Relaxed structures: I4/mcm Zr2Si(001) on Fd-3m ScNi2(100)

1 cell of Zr2Si(001) on 2 of ScNi2(100), with [010] along [001]; the film is strained by +3.3% and +3.3% in the plane and −1.8% along its normal. The learned potential PET-MAD placed the film on the substrate, for up to three pairs of terminations. DFT then relaxed up to 6 Å on each side of the interface, with the rest of the substrate held and the rest of the film rigid, and the same atoms of each slab alone.

The interface (28 Ni, 14 Sc, 10 Si and 20 Zr atoms), relaxed in r2SCAN+rVV10:
72
Lattice="4.835 4.835 0 -4.835 4.835 0 0 0 38.4" pbc="T T F"
Sc -2.418 4.831 7.564
Sc 2.417 4.831 7.564
Ni 0.003 1.257 8.363
Ni 0.004 3.576 8.365
Ni 0.003 6.092 8.363
Ni 0.004 8.411 8.365
Sc -2.418 7.25 9.279
Sc 2.417 7.25 9.279
Ni -3.624 4.835 9.99
Ni -1.216 4.835 9.987
Ni 1.211 4.835 9.99
Ni 3.619 4.835 9.987
Sc 0 2.418 10.917
Sc 0 7.253 10.917
Ni -2.416 3.632 11.727
Ni 2.419 3.632 11.727
Ni -2.416 6.037 11.726
Ni 2.419 6.037 11.726
Sc 0 0.001 12.593
Sc 0 4.836 12.593
Ni -1.195 2.418 13.43
Ni -1.196 7.253 13.413
Ni 1.224 7.255 13.408
Ni 1.225 2.417 13.462
Sc 2.407 4.784 14.332
Sc -2.428 4.889 14.334
Ni -0.004 6.054 15.101
Ni -0.007 8.453 15.104
Ni -0.011 1.194 15.158
Ni -0.011 3.641 15.157
Sc 2.373 7.254 15.873
Sc -2.347 7.256 16.094
Ni 3.643 4.711 16.848
Ni -3.614 4.775 16.837
Ni 1.218 4.896 16.837
Ni -1.188 4.964 16.841
Sc -0.002 2.404 17.625
Sc 0.108 7.258 17.891
Ni -2.228 3.554 18.387
Ni 2.591 6.125 18.391
Ni 2.176 3.681 18.707
Ni -2.626 6 18.692
Si -0.416 4.839 19.153
Si 4.382 4.82 19.17
Zr 0.322 2.416 20.622
Zr -2.988 4.011 20.638
Zr 1.848 5.667 20.651
Zr -1.374 7.249 20.652
Si -0.556 4.816 21.923
Si 4.278 4.853 21.924
Zr -1.448 2.418 23.222
Zr 1.849 3.923 23.224
Zr -2.986 5.746 23.221
Zr 0.351 7.254 23.238
Si -0.561 4.835 24.502
Si 4.274 4.835 24.506
Zr 0.331 2.424 25.802
Zr -2.972 3.943 25.801
Zr 1.851 5.726 25.802
Zr -1.455 7.246 25.8
Si -0.56 4.835 27.121
Si 4.275 4.834 27.118
Zr -1.428 2.418 28.441
Zr 1.859 3.969 28.439
Zr -2.979 5.702 28.439
Zr 0.306 7.253 28.439
Si -0.559 4.835 29.717
Si 4.273 4.836 29.718
Zr 0.341 2.416 30.859
Zr -2.977 3.936 30.854
Zr 1.856 5.74 30.86
Zr -1.469 7.251 30.855

The strained slab of I4/mcm Zr2Si(001) alone (10 Si and 20 Zr atoms), relaxed in r2SCAN+rVV10:
30
Lattice="4.835 4.835 0 -4.835 4.835 0 0 0 25.6" pbc="T T F"
Si -0.592 4.838 7.136
Si 4.243 4.838 7.136
Zr 0.212 2.42 8.211
Zr -3.01 4.034 8.212
Zr 1.826 5.642 8.212
Zr -1.395 7.256 8.211
Si -0.592 4.838 9.531
Si 4.243 4.838 9.532
Zr -1.5 2.42 10.788
Zr 1.826 3.93 10.788
Zr -3.009 5.746 10.789
Zr 0.317 7.256 10.789
Si -0.591 4.838 12.099
Si 4.244 4.838 12.103
Zr 0.3 2.427 13.398
Zr -3.002 3.946 13.398
Zr 1.82 5.729 13.398
Zr -1.486 7.249 13.397
Si -0.59 4.838 14.718
Si 4.244 4.837 14.714
Zr -1.458 2.421 16.038
Zr 1.828 3.972 16.035
Zr -3.01 5.705 16.035
Zr 0.275 7.256 16.036
Si -0.59 4.838 17.313
Si 4.242 4.839 17.315
Zr 0.31 2.419 18.456
Zr -3.007 3.939 18.451
Zr 1.825 5.742 18.456
Zr -1.499 7.254 18.451

The interface (28 Ni, 14 Sc, 10 Si and 20 Zr atoms), relaxed in r2SCAN+rVV10:
72
Lattice="4.835 4.835 0 -4.835 4.835 0 0 0 38.4" pbc="T T F"
Ni -0.001 3.244 7.524
Ni -0.001 8.079 7.524
Sc -2.418 7.178 7.98
Sc 2.417 7.178 7.98
Ni -3.66 4.836 8.838
Ni -1.183 4.835 8.839
Ni 1.175 4.836 8.838
Ni 3.652 4.835 8.839
Sc -0.001 2.349 9.737
Sc -0.001 7.184 9.737
Ni -2.42 3.637 10.505
Ni 2.415 3.637 10.505
Ni -2.42 6.051 10.502
Ni 2.415 6.051 10.502
Sc 0 4.809 11.382
Sc 0 9.644 11.382
Ni -1.218 2.417 12.227
Ni 1.214 2.417 12.231
Ni -1.219 7.252 12.227
Ni 1.214 7.252 12.231
Sc -2.417 4.835 13.07
Sc 2.418 4.835 13.07
Ni 0.008 1.206 13.926
Ni -0.011 3.63 13.906
Ni -0.012 6.033 13.894
Ni 0.009 8.457 13.94
Sc -2.389 2.425 14.821
Sc -2.387 7.242 14.82
Ni -3.584 4.839 15.638
Ni 1.207 4.838 15.587
Ni 3.612 4.838 15.647
Ni -1.204 4.838 15.653
Sc 0.049 2.498 16.394
Sc 0.047 7.173 16.397
Ni 2.312 3.656 17.343
Ni 2.309 6.009 17.349
Ni -2.333 3.597 17.42
Ni -2.332 6.068 17.428
Sc -4.732 4.835 17.934
Sc -0.007 4.834 18.248
Ni -0.937 2.036 18.807
Ni -0.935 7.637 18.811
Si 1.374 2.402 19.165
Si 1.373 7.272 19.165
Zr 2.362 4.835 20.458
Zr -1.017 3.336 20.796
Zr -4.242 4.835 20.792
Zr -1.018 6.331 20.796
Si 1.438 2.462 21.957
Si 1.438 7.208 21.957
Zr -0.971 1.517 23.253
Zr -2.483 4.834 23.263
Zr 0.593 4.834 23.278
Zr -0.97 8.152 23.252
Si 1.463 7.251 24.546
Si 1.463 2.417 24.551
Zr -0.96 3.308 25.846
Zr -4.266 4.828 25.845
Zr 2.355 4.841 25.846
Zr -0.948 6.36 25.846
Si 1.464 2.415 27.162
Si 1.464 7.252 27.166
Zr -0.952 1.551 28.483
Zr -2.505 4.835 28.484
Zr 0.596 4.834 28.485
Zr -0.955 8.118 28.483
Si 1.462 2.418 29.762
Si 1.465 7.252 29.761
Zr -0.955 3.321 30.904
Zr -4.28 4.833 30.899
Zr 2.365 4.833 30.903
Zr -0.953 6.353 30.898

The interface (28 Ni, 14 Sc, 10 Si and 20 Zr atoms), relaxed in r2SCAN+rVV10:
72
Lattice="4.835 4.835 0 -4.835 4.835 0 0 0 38.4" pbc="T T F"
Sc -2.418 4.831 7.218
Sc 2.417 4.831 7.218
Ni 0.003 1.257 8.017
Ni 0.004 3.576 8.019
Ni 0.003 6.092 8.017
Ni 0.004 8.411 8.019
Sc -2.418 7.25 8.932
Sc 2.417 7.25 8.932
Ni -3.624 4.835 9.644
Ni -1.216 4.835 9.641
Ni 1.211 4.835 9.644
Ni 3.619 4.835 9.641
Sc 0 2.418 10.571
Sc 0 7.253 10.571
Ni -2.416 3.632 11.381
Ni 2.419 3.632 11.381
Ni -2.416 6.037 11.38
Ni 2.419 6.037 11.38
Sc 0 0.001 12.247
Sc 0 4.836 12.247
Ni -1.216 2.428 13.093
Ni 1.215 2.427 13.092
Ni -1.214 7.243 13.072
Ni 1.213 7.243 13.071
Sc -2.411 4.871 13.969
Sc 2.411 4.875 13.97
Ni 0 8.475 14.726
Ni -0.001 1.206 14.791
Ni 0 3.67 14.778
Ni 0 6.054 14.806
Sc -2.482 2.488 15.635
Sc 2.48 2.488 15.63
Ni -3.662 4.709 16.487
Ni 3.661 4.709 16.488
Ni -1.266 4.904 16.546
Ni 1.266 4.905 16.547
Sc 0.001 2.522 17.086
Sc -0.004 7.156 17.397
Ni -2.796 6.229 17.95
Ni 2.797 6.229 17.953
Ni -2.446 3.784 18.431
Ni 2.441 3.784 18.431
Zr -0.003 9.594 19.553
Zr -0.005 3.015 19.902
Zr -1.548 6.249 19.946
Zr 1.54 6.25 19.945
Si -2.473 3.85 21.006
Si 2.466 3.851 21.005
Zr -0.004 4.742 22.365
Zr -3.331 6.279 22.375
Zr 3.323 6.279 22.375
Zr -0.004 7.846 22.386
Si -2.422 3.868 23.688
Si 2.415 3.869 23.683
Zr 0.003 2.984 24.962
Zr -1.53 6.3 24.962
Zr 1.519 6.287 24.961
Zr -0.009 9.602 24.962
Si -2.421 3.876 26.256
Si 2.414 3.876 26.26
Zr -0.005 4.775 27.569
Zr -3.323 6.294 27.571
Zr 3.313 6.294 27.57
Zr -0.002 7.811 27.572
Si -2.423 3.878 28.811
Si 2.412 3.876 28.811
Zr -0.005 3.083 30.148
Zr -1.625 6.294 30.148
Zr 1.613 6.293 30.147
Zr -0.005 9.505 30.151
Si -2.42 3.876 31.22
Si 2.409 3.878 31.22

The strained slab of I4/mcm Zr2Si(001) alone (10 Si and 20 Zr atoms), relaxed in r2SCAN+rVV10:
30
Lattice="4.835 4.835 0 -4.835 4.835 0 0 0 25.6" pbc="T T F"
Zr -0.005 2.955 7.162
Zr -1.508 6.288 7.161
Zr 1.496 6.288 7.161
Zr -0.006 9.621 7.161
Si -2.423 3.871 8.222
Si 2.412 3.871 8.224
Zr -0.006 4.749 9.563
Zr -3.301 6.288 9.564
Zr 3.291 6.288 9.564
Zr -0.005 7.827 9.563
Si -2.423 3.871 10.924
Si 2.412 3.871 10.919
Zr 0.002 2.979 12.204
Zr -1.531 6.295 12.204
Zr 1.518 6.282 12.203
Zr -0.011 9.597 12.204
Si -2.423 3.87 13.498
Si 2.412 3.871 13.502
Zr -0.007 4.77 14.811
Zr -3.325 6.288 14.813
Zr 3.312 6.288 14.812
Zr -0.004 7.806 14.813
Si -2.425 3.873 16.053
Si 2.411 3.871 16.053
Zr -0.007 3.078 17.39
Zr -1.626 6.288 17.39
Zr 1.612 6.288 17.389
Zr -0.007 9.499 17.393
Si -2.422 3.87 18.462
Si 2.408 3.873 18.462
